Relaxed point defects in MgLi2Nb4O8 (P2/m)

Each is one defect in a periodic cell, named by the atoms that it adds and removes. Nearby atoms may have rearranged, and its site needn't be the most stable one. Unless it was free, the lattice is the bulk crystal's, which may come from another functional.

Mg in place of one Nb atom (Li12Mg7Nb23O48, charge -1, atomic moments summing to 1.7 μB), loosely relaxed in r2SCAN:
90
Lattice="-10.0376 0 0.0295 -5.0188 8.7523 0.0148 0.085 0 -10.5211" pbc="T T T"
Mg -4.985 0 -10.473
Mg -9.952 2.918 -10.489
Mg -4.948 2.904 -10.495
Mg -4.933 5.834 -10.503
Mg -9.967 5.851 -10.481
Mg -14.945 8.751 -10.458
O -5.746 4.378 -9.258
O -10.771 1.461 -9.234
O -5.72 1.462 -9.238
O -3.372 2.926 -9.157
O -10.767 4.373 -9.245
O -3.383 5.836 -9.155
O -10.744 7.291 -9.222
O -5.756 7.288 -9.25
O -8.403 2.924 -9.147
O -8.392 5.827 -9.14
O -13.43 8.747 -9.093
O -8.411 8.751 -9.13
Mg -6.693 0.007 -7.948
Nb -1.651 -0.001 -7.904
Nb -6.683 2.91 -7.891
Nb -1.645 2.924 -7.905
Nb -11.692 5.831 -7.878
Nb -6.663 5.825 -7.89
Nb -9.152 1.456 -7.808
Nb -4.137 1.486 -7.826
Nb -9.162 4.372 -7.812
Nb -4.146 4.38 -7.826
Nb -9.157 7.269 -7.812
Nb -4.147 7.305 -7.821
O -5.813 1.46 -6.553
O -0.827 1.462 -6.533
O -8.32 2.927 -6.48
O -3.291 2.923 -6.501
O -10.858 4.375 -6.501
O -5.838 4.377 -6.515
O -8.311 5.829 -6.489
O -3.298 5.83 -6.5
O -10.839 7.293 -6.542
O -5.849 7.29 -6.516
O -13.36 8.748 -6.49
O -8.32 8.75 -6.493
Li -5.03 0.004 -5.332
Li -7.47 1.408 -5.327
Li -2.47 1.453 -5.266
Li -9.992 2.918 -5.251
Li -5 2.894 -5.283
Li -7.487 4.366 -5.255
Li -4.973 5.839 -5.264
Li -10.018 5.861 -5.269
Li -12.479 7.339 -5.315
Li -7.49 7.301 -5.251
Li -14.987 8.748 -5.253
Li -12.507 4.386 -5.24
O -6.66 0.002 -3.996
O -1.64 0.001 -4.003
O -9.135 1.46 -3.955
O -4.111 1.457 -3.968
O -6.66 2.92 -3.992
O -1.642 2.918 -4.004
O -9.134 4.379 -3.955
O -4.115 4.372 -3.97
O -11.679 5.835 -3.978
O -6.66 5.837 -3.989
O -9.131 7.294 -3.953
O -14.155 7.291 -3.94
Nb -10.829 1.457 -2.658
Nb -5.811 1.457 -2.68
Nb -10.83 4.377 -2.66
Nb -5.811 4.374 -2.675
Nb -10.831 7.293 -2.665
Nb -5.811 7.293 -2.672
Nb -8.303 2.917 -2.598
Nb -3.286 2.915 -2.608
Nb -13.323 5.833 -2.583
Nb -8.304 5.836 -2.593
Nb -13.323 8.751 -2.586
Nb -8.304 8.751 -2.589
O -6.578 0.001 -1.356
O -1.546 0.001 -1.355
O -6.574 2.916 -1.351
O -4.21 1.456 -1.259
O -11.59 2.918 -1.332
O -4.206 4.373 -1.256
O -11.594 5.838 -1.336
O -6.571 5.834 -1.346
O -4.202 7.293 -1.257
O -9.221 1.46 -1.243
O -9.226 4.381 -1.241
O -9.229 7.298 -1.243

Mg in place of one Nb atom (Li12Mg7Nb23O48, charge -3), loosely relaxed in r2SCAN:
90
Lattice="-10.0376 0 0.0295 -5.0188 8.7523 0.0148 0.085 0 -10.5211" pbc="T T T"
Mg -9.956 2.921 -10.463
Mg -4.952 2.898 -10.463
Mg -4.936 5.83 -10.479
Mg -4.998 0.001 -10.427
Mg -9.974 5.856 -10.448
Mg -14.936 8.751 -10.429
O -10.765 1.462 -9.251
O -5.745 1.466 -9.266
O -10.768 4.372 -9.259
O -5.747 4.379 -9.276
O -10.765 7.289 -9.251
O -5.745 7.286 -9.264
O -3.343 0 -9.178
O -8.408 2.939 -9.153
O -3.372 2.919 -9.174
O -8.392 5.831 -9.16
O -3.39 5.811 -9.168
O -8.39 -0.001 -9.141
Mg -6.678 0.003 -7.933
Nb -6.69 2.901 -7.884
Nb -1.651 2.924 -7.9
Nb -6.673 5.83 -7.885
Nb -11.71 5.857 -7.869
Nb -6.656 8.751 -7.886
Nb -4.145 1.431 -7.825
Nb -9.133 1.465 -7.811
Nb -9.168 4.391 -7.81
Nb -4.149 4.36 -7.825
Nb -14.148 7.289 -7.796
Nb -9.162 7.322 -7.809
O -8.334 -0.001 -6.464
O -3.266 0.001 -6.479
O -5.83 1.476 -6.502
O -0.821 1.464 -6.509
O -8.335 2.941 -6.464
O -3.289 2.919 -6.473
O -10.856 4.37 -6.474
O -5.836 4.385 -6.486
O -8.309 5.831 -6.458
O -3.317 5.81 -6.478
O -10.85 7.283 -6.49
O -5.839 7.288 -6.497
Li -5.059 0.009 -5.403
Li -7.459 1.393 -5.38
Li -12.474 7.351 -5.368
Li -2.472 1.455 -5.304
Li -9.998 2.915 -5.294
Li -5.007 2.881 -5.335
Li -7.489 4.37 -5.291
Li -2.47 4.38 -5.307
Li -4.979 5.837 -5.308
Li -10.025 5.874 -5.32
Li -7.492 7.296 -5.289
Li -14.983 8.749 -5.302
O -6.661 0.001 -3.984
O -1.641 0.001 -3.99
O -4.108 1.457 -3.954
O -6.661 2.924 -3.981
O -1.641 2.918 -3.992
O -4.114 4.372 -3.956
O -11.68 5.833 -3.968
O -6.66 5.838 -3.976
O -9.137 1.462 -3.943
O -9.133 4.379 -3.941
O -14.156 7.29 -3.927
O -9.126 7.293 -3.938
Nb -10.83 1.457 -2.653
Nb -5.813 1.456 -2.678
Nb -10.832 4.379 -2.656
Nb -5.813 4.373 -2.671
Nb -10.829 7.292 -2.663
Nb -5.812 7.294 -2.667
Nb -8.304 0 -2.598
Nb -8.302 2.917 -2.594
Nb -3.284 2.914 -2.602
Nb -13.321 5.832 -2.579
Nb -8.305 5.835 -2.586
Nb -8.303 8.751 -2.583
O -6.576 0 -1.357
O -1.542 0.001 -1.351
O -4.211 1.456 -1.261
O -11.587 2.92 -1.328
O -6.572 2.915 -1.348
O -4.207 4.373 -1.259
O -11.592 5.838 -1.333
O -6.569 5.834 -1.342
O -4.202 7.291 -1.258
O -9.221 1.463 -1.243
O -9.227 4.379 -1.242
O -9.23 7.298 -1.245

Mg in place of one Nb atom (Li12Mg7Nb23O48, charge -2, atomic moments summing to 0.8 μB), loosely relaxed in r2SCAN:
90
Lattice="-10.0376 0 0.0295 -5.0188 8.7523 0.0148 0.085 0 -10.5211" pbc="T T T"
Mg -9.923 0 -10.46
Mg -9.955 2.92 -10.477
Mg -4.946 2.9 -10.478
Mg -4.937 5.833 -10.492
Mg -9.966 5.853 -10.463
Mg -4.992 -0.001 -10.449
O -10.765 4.373 -9.253
O -5.748 4.379 -9.265
O -5.75 7.289 -9.259
O -3.368 -0.001 -9.16
O -10.768 1.464 -9.241
O -5.732 1.464 -9.237
O -8.408 2.931 -9.152
O -3.368 2.923 -9.164
O -3.388 5.821 -9.165
O -10.752 7.288 -9.225
O -8.387 5.829 -9.147
O -13.424 8.749 -9.112
Nb -1.641 0 -7.901
Nb -6.687 2.904 -7.888
Nb -1.644 2.927 -7.902
Nb -11.706 5.845 -7.874
Nb -6.661 5.833 -7.886
Mg -11.717 8.751 -7.931
Nb -9.141 1.464 -7.81
Nb -4.14 1.466 -7.823
Nb -9.165 4.38 -7.811
Nb -4.146 4.37 -7.826
Nb -9.156 7.289 -7.81
Nb -4.125 7.288 -7.825
O -3.283 -0.001 -6.491
O -5.824 1.468 -6.539
O -0.822 1.466 -6.523
O -8.328 2.933 -6.47
O -3.286 2.921 -6.488
O -10.854 4.373 -6.487
O -5.837 4.38 -6.503
O -8.307 5.831 -6.476
O -3.308 5.818 -6.487
O -10.845 7.284 -6.525
O -5.842 7.291 -6.504
O -13.36 8.75 -6.465
Li -5.058 0.003 -5.38
Li -7.459 1.399 -5.36
Li -2.472 1.453 -5.287
Li -9.996 2.916 -5.273
Li -5.007 2.882 -5.316
Li -12.507 4.383 -5.258
Li -7.489 4.368 -5.273
Li -4.977 5.837 -5.288
Li -10.026 5.872 -5.301
Li -12.474 7.347 -5.346
Li -7.493 7.299 -5.271
Li -14.983 8.751 -5.278
O -6.66 0.001 -3.993
O -1.642 0.002 -3.994
O -4.109 1.459 -3.96
O -6.659 2.921 -3.986
O -1.642 2.918 -3.996
O -4.114 4.373 -3.961
O -11.678 5.835 -3.972
O -6.662 5.838 -3.981
O -9.136 1.461 -3.948
O -9.133 4.378 -3.946
O -14.156 7.291 -3.932
O -9.128 7.292 -3.945
Nb -10.828 1.457 -2.655
Nb -5.809 1.455 -2.678
Nb -10.829 4.378 -2.658
Nb -5.811 4.375 -2.672
Nb -10.828 7.294 -2.663
Nb -5.809 7.293 -2.669
Nb -8.304 2.917 -2.595
Nb -3.287 2.914 -2.604
Nb -13.322 5.834 -2.581
Nb -8.307 5.836 -2.589
Nb -13.324 8.751 -2.585
Nb -8.308 8.751 -2.585
O -6.577 0.001 -1.355
O -1.546 0.001 -1.355
O -4.211 1.456 -1.256
O -11.59 2.919 -1.33
O -6.572 2.915 -1.349
O -4.207 4.373 -1.256
O -11.592 5.839 -1.334
O -6.572 5.834 -1.344
O -4.202 7.292 -1.257
O -9.221 1.461 -1.243
O -9.226 4.381 -1.241
O -9.23 7.298 -1.241

Mg in place of one O atom (Li12Mg7Nb24O47, charge +2), loosely relaxed in r2SCAN:
90
Lattice="-10.0376 0 0.0295 -5.0188 8.7523 0.0148 0.085 0 -10.5211" pbc="T T T"
Mg -7.44 1.486 -10.483
Mg -10.113 2.941 -10.476
Mg -4.783 2.938 -10.487
Mg -9.962 5.821 -10.471
Mg -4.945 5.821 -10.487
Mg -9.816 8.704 -10.472
Mg -5.17 8.709 -10.498
O -5.771 1.44 -9.289
O -10.776 1.443 -9.204
O -8.362 2.839 -9.209
O -5.728 4.347 -9.22
O -10.771 4.365 -9.206
O -10.753 7.295 -9.2
O -5.746 7.272 -9.215
O -3.348 2.899 -9.114
O -8.388 5.817 -9.123
O -3.373 5.834 -9.129
O -8.368 8.74 -9.102
Nb -6.648 2.912 -7.853
Nb -1.64 2.904 -7.864
Nb -11.677 5.823 -7.857
Nb -6.657 5.813 -7.87
Nb -6.659 8.738 -7.852
Nb -9.143 1.421 -7.8
Nb -4.129 1.441 -7.798
Nb -9.145 4.352 -7.812
Nb -4.129 4.369 -7.797
Nb -9.144 7.27 -7.783
Nb -4.127 7.28 -7.813
Nb -11.666 8.724 -7.823
O -5.83 1.442 -6.5
O -0.802 1.435 -6.524
O -8.3 2.89 -6.491
O -3.288 2.899 -6.484
O -10.834 4.359 -6.505
O -5.827 4.363 -6.509
O -13.318 5.829 -6.458
O -8.303 5.801 -6.485
O -10.842 7.26 -6.482
O -5.817 7.279 -6.513
O -13.321 8.733 -6.457
O -8.309 8.734 -6.47
Li -7.501 1.44 -5.226
Li -2.472 1.442 -5.241
Li -10.003 2.896 -5.228
Li -4.988 2.898 -5.225
Li -7.498 4.361 -5.224
Li -2.473 4.369 -5.239
Li -10.011 5.827 -5.219
Li -4.985 5.819 -5.225
Li -12.515 7.268 -5.205
Li -7.498 7.268 -5.224
Li -10.008 8.731 -5.211
Li -4.983 8.735 -5.241
O -4.151 1.445 -3.958
O -6.69 2.906 -3.958
O -1.662 2.906 -3.992
O -6.692 5.806 -3.96
O -6.684 8.738 -3.977
O -9.165 1.445 -3.94
O -9.168 4.371 -3.936
O -4.157 4.364 -3.936
O -11.711 5.836 -3.939
O -9.18 7.277 -3.927
O -4.149 7.269 -3.946
O -11.712 8.739 -3.94
Nb -5.835 1.444 -2.658
Nb -0.823 1.444 -2.68
Nb -5.849 7.267 -2.661
Nb -8.347 2.918 -2.598
Nb -3.312 2.903 -2.611
Nb -10.865 4.371 -2.644
Nb -5.85 4.359 -2.632
Nb -8.338 5.822 -2.573
Nb -3.318 5.821 -2.581
Nb -10.871 7.286 -2.615
Nb -13.369 8.723 -2.58
Nb -8.337 8.735 -2.601
O -6.64 8.744 -1.355
O -11.639 2.896 -1.331
O -11.624 5.823 -1.304
O -6.609 5.823 -1.321
O -6.642 0.056 -1.23
O -4.212 1.444 -1.249
O -6.632 2.845 -1.241
O -9.264 4.353 -1.226
O -4.221 4.365 -1.24
O -9.244 7.279 -1.226
O -4.253 7.298 -1.229
O -9.211 1.438 -1.144

Mg in place of one O atom (Li12Mg7Nb24O47, charge -2), loosely relaxed in r2SCAN:
90
Lattice="-10.0376 0 0.0295 -5.0188 8.7523 0.0148 0.085 0 -10.5211" pbc="T T T"
Mg -4.977 0.004 -10.454
Mg -4.93 2.928 -10.491
Mg -9.948 5.827 -10.477
Mg -4.927 5.856 -10.458
Mg -9.944 2.896 -10.45
Mg -14.961 8.75 -10.401
O -0.766 1.448 -9.292
O -5.737 1.505 -9.292
O -10.77 4.366 -9.274
O -5.75 4.385 -9.277
O -10.753 7.255 -9.279
O -5.776 7.301 -9.259
O -3.382 0.001 -9.185
O -8.384 2.944 -9.166
O -3.377 2.917 -9.183
O -8.387 5.837 -9.172
O -3.373 5.814 -9.171
O -13.429 8.749 -9.029
Nb -1.631 0.002 -7.925
Nb -6.691 2.906 -7.923
Nb -1.661 2.925 -7.922
Nb -6.674 5.826 -7.903
Nb -11.702 5.85 -7.909
Nb -4.142 1.455 -7.846
Nb -9.171 4.396 -7.831
Nb -4.147 4.361 -7.841
Nb -9.156 7.293 -7.83
Nb -11.692 8.734 -7.806
Nb -9.181 1.489 -7.741
Nb -4.14 7.275 -7.732
O -3.278 0.001 -6.498
O -5.768 1.495 -6.484
O -0.916 1.529 -6.502
O -3.304 2.912 -6.498
O -8.321 3.026 -6.455
O -10.869 4.393 -6.507
O -5.848 4.358 -6.515
O -3.301 5.718 -6.46
O -8.315 5.835 -6.483
O -10.769 7.243 -6.459
O -5.93 7.228 -6.486
Li -0.633 0.007 -5.466
Mg -8.309 0 -5.374
Li -7.18 2.047 -5.417
Li -12.192 6.71 -5.407
Li -4.983 -0.001 -5.297
Li -2.57 1.518 -5.283
Li -9.993 2.903 -5.275
Li -4.894 2.982 -5.284
Li -2.463 4.261 -5.291
Li -7.476 4.495 -5.273
Li -9.905 5.773 -5.273
Li -4.976 5.85 -5.283
Li -7.579 7.236 -5.267
O -6.712 0.003 -4.011
O -1.681 0 -3.976
O -9.099 1.398 -3.97
O -4.111 1.463 -3.955
O -1.635 2.909 -3.993
O -6.625 2.967 -3.97
O -4.103 4.381 -3.955
O -6.65 5.846 -3.98
O -14.123 7.344 -3.955
O -9.116 4.367 -3.94
O -11.649 5.79 -3.949
O -9.127 7.288 -3.941
Nb -5.81 1.469 -2.664
Nb -5.799 4.389 -2.651
Nb -5.806 7.297 -2.653
Nb -10.824 1.447 -2.64
Nb -8.286 2.908 -2.576
Nb -3.278 2.917 -2.588
Nb -10.813 4.356 -2.639
Nb -13.312 5.835 -2.559
Nb -8.295 5.833 -2.573
Nb -10.821 7.281 -2.648
Nb -8.312 8.749 -2.569
Nb -13.324 8.744 -2.504
O -1.551 -0.001 -1.344
O -4.205 1.462 -1.253
O -11.581 2.908 -1.318
O -6.561 2.924 -1.332
O -11.579 5.827 -1.322
O -6.562 5.843 -1.327
O -11.573 8.751 -1.315
O -9.223 1.459 -1.2
O -9.209 4.37 -1.229
O -4.192 4.385 -1.24
O -9.221 7.295 -1.234
O -4.206 7.29 -1.212

Mg in place of one O atom (Li12Mg7Nb24O47, charge +1, atomic moments summing to 0.9 μB), loosely relaxed in r2SCAN:
90
Lattice="-10.0376 0 0.0295 -5.0188 8.7523 0.0148 0.085 0 -10.5211" pbc="T T T"
Mg -10.11 2.941 -10.467
Mg -4.785 2.941 -10.475
Mg -9.971 5.827 -10.457
Mg -4.951 5.82 -10.469
Mg -9.811 8.708 -10.461
Mg -5.143 8.694 -10.462
Mg -7.442 1.468 -10.449
O -5.736 1.467 -9.31
O -10.782 1.449 -9.22
O -8.362 2.868 -9.228
O -5.729 4.346 -9.222
O -10.778 4.372 -9.21
O -5.786 7.249 -9.226
O -10.747 7.311 -9.216
O -3.343 2.902 -9.117
O -8.398 5.818 -9.126
O -3.398 5.825 -9.131
O -8.364 8.738 -9.1
Nb -6.645 0.017 -7.859
Nb -1.64 2.902 -7.866
Nb -11.7 5.843 -7.855
Nb -6.672 5.812 -7.861
Nb -9.123 1.414 -7.835
Nb -4.126 1.447 -7.796
Nb -6.642 2.912 -7.849
Nb -9.149 4.354 -7.813
Nb -4.131 4.364 -7.788
Nb -9.152 7.269 -7.78
Nb -4.163 7.28 -7.796
Nb -6.656 8.724 -7.845
O -0.803 1.429 -6.522
O -5.816 1.454 -6.478
O -8.302 2.894 -6.484
O -3.282 2.894 -6.473
O -10.836 4.355 -6.503
O -5.829 4.363 -6.49
O -8.319 5.796 -6.473
O -10.848 7.247 -6.477
O -5.855 7.271 -6.48
O -13.32 8.744 -6.47
O -8.316 8.73 -6.459
O -13.307 5.803 -6.438
Li -2.469 1.436 -5.255
Li -9.999 2.889 -5.255
Li -2.467 4.365 -5.254
Li -4.981 8.74 -5.263
Li -7.503 1.44 -5.247
Li -4.986 2.9 -5.237
Li -7.499 4.359 -5.236
Li -10.016 5.821 -5.237
Li -4.982 5.819 -5.244
Li -12.512 7.272 -5.234
Li -7.503 7.268 -5.234
Li -10.014 8.727 -5.234
O -4.145 1.444 -3.951
O -6.689 2.907 -3.955
O -1.659 2.904 -3.988
O -6.691 5.806 -3.953
O -6.682 8.739 -3.969
O -9.162 1.444 -3.937
O -9.167 4.371 -3.934
O -4.155 4.362 -3.934
O -11.708 5.835 -3.937
O -9.176 7.279 -3.924
O -4.146 7.269 -3.946
O -11.708 8.739 -3.94
Nb -5.832 1.446 -2.658
Nb -0.817 1.442 -2.674
Nb -5.846 7.268 -2.658
Nb -8.346 2.916 -2.596
Nb -3.308 2.904 -2.608
Nb -10.864 4.372 -2.643
Nb -5.846 4.357 -2.63
Nb -8.338 5.822 -2.57
Nb -3.317 5.819 -2.582
Nb -10.866 7.283 -2.616
Nb -13.366 8.723 -2.579
Nb -8.332 8.735 -2.595
O -11.634 2.898 -1.33
O -11.624 5.823 -1.304
O -6.607 5.819 -1.322
O -6.626 8.743 -1.348
O -6.636 0.055 -1.238
O -9.203 1.44 -1.152
O -4.208 1.446 -1.249
O -6.634 2.842 -1.243
O -9.265 4.357 -1.227
O -4.22 4.363 -1.24
O -9.243 7.28 -1.225
O -4.248 7.292 -1.232

Mg in place of one O atom (Li12Mg7Nb24O47, charge -1, atomic moments summing to 0.8 μB), loosely relaxed in r2SCAN:
90
Lattice="-10.0376 0 0.0295 -5.0188 8.7523 0.0148 0.085 0 -10.5211" pbc="T T T"
Mg -9.952 2.898 -10.453
Mg -4.935 2.923 -10.488
Mg -9.959 5.831 -10.473
Mg -4.928 5.852 -10.466
Mg -4.987 0.002 -10.443
Mg -14.954 8.749 -10.406
O -0.756 1.443 -9.284
O -5.742 1.503 -9.278
O -10.775 4.362 -9.269
O -5.752 4.388 -9.278
O -10.767 7.254 -9.26
O -5.774 7.3 -9.265
O -3.388 -0.001 -9.175
O -8.392 2.943 -9.163
O -3.376 2.91 -9.183
O -8.396 5.841 -9.168
O -3.371 5.805 -9.177
O -13.41 8.748 -9.044
Nb -6.689 2.928 -7.922
Nb -1.656 2.917 -7.924
Nb -11.707 5.825 -7.905
Nb -6.676 5.831 -7.908
Nb -6.646 8.748 -7.912
Nb -9.151 1.485 -7.753
Nb -4.142 1.458 -7.844
Nb -9.17 4.397 -7.834
Nb -4.145 4.357 -7.847
Nb -9.162 7.293 -7.828
Nb -4.13 7.262 -7.763
Nb -11.713 8.751 -7.766
O -3.276 0 -6.501
O -5.767 1.509 -6.481
O -0.888 1.515 -6.513
O -3.297 2.911 -6.502
O -8.318 3.027 -6.466
O -10.864 4.382 -6.508
O -5.845 4.368 -6.517
O -3.296 5.718 -6.473
O -8.316 5.838 -6.489
O -10.779 7.24 -6.461
O -5.909 7.234 -6.494
Li -0.65 0.003 -5.461
Li -7.181 2.051 -5.415
Li -12.196 6.705 -5.406
Li -4.978 0 -5.295
Li -2.566 1.52 -5.286
Li -9.993 2.906 -5.279
Li -4.888 2.985 -5.286
Li -2.461 4.258 -5.294
Li -7.478 4.498 -5.277
Li -9.905 5.774 -5.275
Li -4.974 5.848 -5.289
Li -7.581 7.233 -5.269
Mg -13.336 8.749 -5.346
O -6.712 0.005 -4.002
O -1.678 0.001 -3.968
O -9.096 1.408 -3.961
O -1.636 2.909 -3.987
O -6.634 2.959 -3.957
O -4.103 4.377 -3.952
O -6.655 5.844 -3.971
O -4.11 1.462 -3.949
O -9.122 4.374 -3.936
O -11.654 5.796 -3.943
O -14.118 7.343 -3.94
O -9.13 7.289 -3.933
Nb -5.803 1.464 -2.662
Nb -5.799 4.388 -2.653
Nb -5.809 7.296 -2.653
Nb -10.824 1.453 -2.64
Nb -8.293 2.924 -2.575
Nb -3.279 2.915 -2.586
Nb -10.818 4.364 -2.64
Nb -13.311 5.825 -2.56
Nb -8.297 5.834 -2.57
Nb -10.826 7.287 -2.647
Nb -8.31 8.751 -2.565
Nb -8.295 0.002 -2.515
O -6.555 0.002 -1.329
O -1.546 0.001 -1.349
O -4.205 1.458 -1.253
O -11.583 2.911 -1.322
O -6.564 2.923 -1.339
O -11.584 5.83 -1.325
O -6.563 5.841 -1.333
O -9.22 1.465 -1.213
O -9.216 4.373 -1.235
O -4.195 4.38 -1.249
O -9.227 7.294 -1.237
O -4.201 7.289 -1.231

Nb in place of one Li atom (Li11Mg6Nb25O48, charge +2, atomic moments summing to 1.8 μB), loosely relaxed in r2SCAN:
90
Lattice="-10.0376 0 0.0295 -5.0188 8.7523 0.0148 0.085 0 -10.5211" pbc="T T T"
O -3.388 0.004 -9.157
O -10.778 1.459 -9.233
O -5.757 1.46 -9.246
O -3.388 2.916 -9.157
O -10.781 4.38 -9.234
O -5.76 4.374 -9.248
O -3.391 5.833 -9.158
O -10.778 7.294 -9.235
O -5.759 7.292 -9.248
O -8.41 2.922 -9.143
O -8.408 5.843 -9.144
O -13.43 8.751 -9.124
Nb -1.661 0.002 -7.917
Nb -6.678 2.935 -7.912
Nb -1.661 2.921 -7.917
Nb -11.699 5.835 -7.889
Nb -6.678 5.841 -7.903
Nb -11.693 8.741 -7.903
Nb -9.179 1.465 -7.823
Nb -4.137 1.462 -7.836
Nb -9.18 4.397 -7.828
Nb -4.15 4.378 -7.834
Nb -9.169 7.301 -7.821
Nb -4.161 7.282 -7.836
O -3.294 0.001 -6.517
O -5.797 1.453 -6.509
O -0.825 1.461 -6.549
O -3.294 2.917 -6.517
O -8.356 2.998 -6.484
O -10.87 4.387 -6.527
O -5.851 4.372 -6.54
O -8.326 5.847 -6.506
O -3.306 5.826 -6.516
O -10.869 7.299 -6.527
O -5.852 7.289 -6.539
O -13.36 8.69 -6.45
Li -2.47 1.459 -5.256
Li -10.142 3.004 -5.252
Li -2.473 4.383 -5.256
Li -5.141 8.665 -5.261
Nb -7.493 1.459 -5.242
Li -4.825 2.996 -5.23
Li -7.508 4.521 -5.249
Li -10.004 5.839 -5.235
Li -4.986 5.83 -5.248
Li -12.513 7.147 -5.227
Li -7.498 7.286 -5.241
Li -9.861 8.677 -5.217
O -9.185 1.461 -3.97
O -4.122 1.456 -3.962
O -1.653 2.915 -3.995
O -6.643 2.975 -4.016
O -4.115 4.379 -3.958
O -11.678 5.821 -3.961
O -6.66 5.843 -3.979
O -11.65 8.674 -3.98
O -6.672 8.751 -3.98
O -9.135 4.369 -3.941
O -14.154 7.296 -3.926
O -9.134 7.282 -3.941
Nb -5.806 1.452 -2.658
Nb -5.806 4.386 -2.661
Nb -5.817 7.291 -2.661
Nb -10.848 1.454 -2.645
Nb -8.31 2.927 -2.563
Nb -3.286 2.914 -2.594
Nb -10.835 4.368 -2.646
Nb -13.325 5.828 -2.564
Nb -8.305 5.833 -2.579
Nb -10.825 7.272 -2.639
Nb -13.326 8.733 -2.552
Nb -8.305 8.748 -2.579
O -1.56 0 -1.354
O -11.597 2.912 -1.325
O -6.574 2.918 -1.342
O -11.596 5.825 -1.323
O -6.576 5.835 -1.339
O -11.593 8.746 -1.323
O -9.228 1.456 -1.235
O -4.207 1.457 -1.248
O -9.226 4.374 -1.233
O -4.207 4.377 -1.249
O -9.223 7.289 -1.233
O -4.206 7.293 -1.248
Mg -5.021 0 0.01
Mg -0.008 0 -0.001
Mg -10.048 2.915 0.029
Mg -5.025 2.917 0.011
Mg -10.045 5.835 0.026
Mg -5.026 5.834 0.012

Nb in place of one Li atom (Li11Mg6Nb25O48, charge +4), relaxed in r2SCAN:
90
Lattice="-10.0376 0 0.0295 -5.0188 8.7523 0.0148 0.085 0 -10.5211" pbc="T T T"
O -10.776 1.458 -9.223
O -5.766 1.458 -9.226
O -10.769 4.371 -9.218
O -5.762 4.373 -9.237
O -10.781 7.295 -9.221
O -5.754 7.298 -9.234
O -8.406 0 -9.122
O -3.399 0.007 -9.142
O -8.405 2.915 -9.122
O -3.396 2.912 -9.142
O -8.409 5.832 -9.129
O -3.388 5.839 -9.144
Nb -1.668 0.003 -7.919
Nb -6.673 2.935 -7.898
Nb -1.666 2.917 -7.92
Nb -11.694 5.832 -7.886
Nb -6.675 5.841 -7.901
Nb -11.695 8.741 -7.881
Nb -9.18 1.459 -7.812
Nb -4.142 1.462 -7.821
Nb -9.173 4.39 -7.808
Nb -4.151 4.381 -7.831
Nb -9.17 7.293 -7.816
Nb -4.157 7.28 -7.823
O -0.835 1.46 -6.555
O -3.293 -0.001 -6.522
O -3.292 2.92 -6.522
O -10.87 4.382 -6.532
O -5.849 4.378 -6.537
O -8.323 5.844 -6.507
O -3.304 5.825 -6.521
O -10.868 7.297 -6.52
O -5.855 7.291 -6.547
O -5.814 1.464 -6.444
O -8.336 2.948 -6.421
O -13.362 8.716 -6.404
Li -2.474 1.458 -5.256
Li -2.474 4.377 -5.256
Li -5.164 8.651 -5.263
Nb -7.493 1.458 -5.24
Li -10.186 3.02 -5.248
Li -4.801 3.017 -5.234
Li -7.49 4.57 -5.241
Li -10.001 5.834 -5.234
Li -4.983 5.834 -5.248
Li -12.512 7.098 -5.227
Li -7.493 7.291 -5.241
Li -9.818 8.65 -5.219
O -6.642 2.953 -4.064
O -9.173 1.452 -4.038
O -4.113 1.456 -3.957
O -1.654 2.917 -3.989
O -11.681 5.825 -3.96
O -6.663 5.844 -3.974
O -11.669 8.721 -4.046
O -6.675 8.748 -3.974
O -9.137 4.372 -3.947
O -4.112 4.377 -3.949
O -14.156 7.291 -3.929
O -9.135 7.287 -3.935
Nb -10.844 1.454 -2.66
Nb -5.806 1.457 -2.671
Nb -10.834 4.376 -2.651
Nb -5.81 4.388 -2.674
Nb -10.832 7.278 -2.659
Nb -5.817 7.289 -2.665
Nb -3.282 -0.001 -2.591
Nb -8.309 2.928 -2.586
Nb -3.28 2.913 -2.592
Nb -13.328 5.827 -2.565
Nb -8.311 5.837 -2.581
Nb -13.332 8.733 -2.569
O -6.58 0.001 -1.36
O -1.552 0.004 -1.368
O -6.579 2.916 -1.36
O -6.579 5.829 -1.352
O -9.22 1.459 -1.256
O -4.21 1.458 -1.259
O -11.586 2.909 -1.34
O -4.213 4.37 -1.263
O -11.595 5.837 -1.338
O -4.205 7.295 -1.259
O -9.224 4.373 -1.246
O -9.235 7.297 -1.249
Mg -5.036 0 0.013
Mg 0 0.001 -0.002
Mg -10.034 2.916 0.027
Mg -5.033 2.915 0.013
Mg -10.045 5.834 0.027
Mg -5.026 5.835 0.012
